Relaxed structures from a DFT study of HfCl4 adsorbed on Ge(100)-(2×1), with one Cl on each dimer atom

They can include metastable forms and reference structures, such as a clean host or a free molecule. Learned potentials proposed many of the starting structures, and made any amorphous part.

A slab (Cl12Ge56H16Hf), relaxed in r2SCAN+rVV10 with the first 32 atoms held:
85
Lattice="11.3135 0 0 0 11.3135 0 0 0 32" pbc="T T F"
H 3.676 0.848 5.005
H 9.331 0.846 5
H 4.809 1.98 5.005
H 10.467 1.982 5
H 0.846 3.675 5
H 6.505 3.676 5.005
H 1.982 4.811 5
H 7.637 4.809 5.005
H 3.675 6.503 5
H 9.333 6.505 5.005
H 4.811 7.639 5
H 10.465 7.637 5.005
H 0.848 9.333 5.005
H 6.503 9.331 5
H 1.98 10.465 5.005
H 7.639 10.467 5
Ge 2.828 0 5.937
Ge 8.485 0 5.937
Ge 0 2.828 5.937
Ge 5.657 2.828 5.937
Ge 2.828 5.657 5.937
Ge 8.485 5.657 5.937
Ge 0 8.485 5.937
Ge 5.657 8.485 5.937
Ge 1.414 1.414 7.351
Ge 7.071 1.414 7.351
Ge 4.243 4.243 7.351
Ge 9.899 4.243 7.351
Ge 1.414 7.071 7.351
Ge 7.071 7.071 7.351
Ge 4.243 9.899 7.351
Ge 9.899 9.899 7.351
Ge 11.295 0.018 8.758
Ge 2.808 2.848 8.756
Ge 8.505 2.809 8.758
Ge 0.02 5.638 8.758
Ge 5.637 5.677 8.757
Ge 2.848 8.466 8.759
Ge 8.466 8.505 8.757
Ge 5.676 11.294 8.758
Ge 4.239 1.413 10.092
Ge 7.07 4.243 10.091
Ge 9.901 7.074 10.092
Ge 1.414 9.899 10.096
Ge 9.901 1.413 10.243
Ge 1.416 4.242 10.244
Ge 4.243 7.07 10.244
Ge 7.071 9.898 10.244
Ge 2.827 0 11.471
Ge 5.653 2.829 11.462
Ge 8.485 5.66 11.462
Ge 0 8.486 11.471
Ge 0.003 2.826 11.697
Ge 2.83 5.656 11.7
Ge 5.657 8.483 11.7
Ge 8.488 11.311 11.697
Ge 1.478 1.351 13.016
Ge 7.004 1.476 12.998
Ge 4.307 4.176 13.011
Ge 9.838 4.309 12.998
Ge 7.138 7.006 13.011
Ge 1.352 7.134 13.011
Ge 9.963 9.836 13.017
Ge 4.179 9.961 13.011
Ge 7.964 3.349 14.242
Ge 5.139 0.52 14.263
Ge 3.354 2.303 14.27
Ge 6.177 5.136 14.267
Ge 10.793 6.175 14.263
Ge 9.01 7.96 14.27
Ge 2.306 9.007 14.267
Ge 0.522 10.792 14.272
Cl 8.579 2.734 16.222
Cl 2.839 2.823 16.291
Cl 0.007 5.636 16.276
Cl 5.638 5.676 16.276
Cl 2.827 8.487 16.287
Cl 8.491 8.473 16.292
Cl 0.006 11.308 16.295
Cl 5.678 11.306 16.276
Cl 5.792 2.821 18.762
Cl 8.492 5.508 18.77
Cl 9.427 1.865 19.419
Hf 7.808 3.493 19.653
Cl 7.485 3.81 21.905

A slab (Cl12Ge56H16Hf), relaxed in r2SCAN+rVV10 with the first 32 atoms held:
85
Lattice="11.3135 0 0 0 11.3135 0 0 0 32" pbc="T T F"
H 3.676 0.848 5.005
H 9.331 0.846 5
H 4.809 1.98 5.005
H 10.467 1.982 5
H 0.846 3.675 5
H 6.505 3.676 5.005
H 1.982 4.811 5
H 7.637 4.809 5.005
H 3.675 6.503 5
H 9.333 6.505 5.005
H 4.811 7.639 5
H 10.465 7.637 5.005
H 0.848 9.333 5.005
H 6.503 9.331 5
H 1.98 10.465 5.005
H 7.639 10.467 5
Ge 2.828 0 5.937
Ge 8.485 0 5.937
Ge 0 2.828 5.937
Ge 5.657 2.828 5.937
Ge 2.828 5.657 5.937
Ge 8.485 5.657 5.937
Ge 0 8.485 5.937
Ge 5.657 8.485 5.937
Ge 1.414 1.414 7.351
Ge 7.071 1.414 7.351
Ge 4.243 4.243 7.351
Ge 9.899 4.243 7.351
Ge 1.414 7.071 7.351
Ge 7.071 7.071 7.351
Ge 4.243 9.899 7.351
Ge 9.899 9.899 7.351
Ge 11.294 0.019 8.759
Ge 2.809 2.848 8.758
Ge 8.505 2.808 8.756
Ge 0.02 5.637 8.755
Ge 5.638 5.677 8.758
Ge 2.847 8.467 8.757
Ge 8.466 8.505 8.759
Ge 5.676 11.294 8.756
Ge 4.242 1.412 10.093
Ge 7.072 4.242 10.091
Ge 9.904 7.072 10.091
Ge 1.415 9.901 10.096
Ge 9.899 1.415 10.244
Ge 1.412 4.243 10.243
Ge 4.241 7.073 10.242
Ge 7.07 9.902 10.242
Ge 2.83 0 11.472
Ge 5.658 2.825 11.463
Ge 8.491 5.655 11.462
Ge 0.001 8.486 11.469
Ge 8.484 0.002 11.699
Ge 11.312 2.829 11.7
Ge 2.825 5.66 11.694
Ge 5.654 8.489 11.695
Ge 1.476 1.352 13.011
Ge 7.005 1.478 13.012
Ge 4.301 4.176 12.995
Ge 9.834 4.308 13.015
Ge 7.139 7.011 12.992
Ge 1.35 7.136 13.012
Ge 9.962 9.836 13.009
Ge 4.18 9.962 13.018
Ge 6.175 5.14 14.232
Ge 5.132 0.526 14.27
Ge 3.35 2.311 14.262
Ge 7.957 3.353 14.267
Ge 10.79 6.183 14.266
Ge 9.002 7.965 14.262
Ge 2.305 9.007 14.271
Ge 0.521 10.792 14.265
Cl 5.582 5.757 16.216
Cl 5.644 0.025 16.297
Cl 11.308 0.007 16.281
Cl 2.841 2.848 16.281
Cl 8.458 2.832 16.291
Cl 0.009 5.659 16.281
Cl 2.825 8.49 16.292
Cl 8.46 8.5 16.273
Cl 8.503 5.675 18.732
Cl 5.535 3.319 18.993
Cl 5.028 7.104 19.299
Hf 6.442 5.32 19.692
Cl 6.758 5.185 21.964
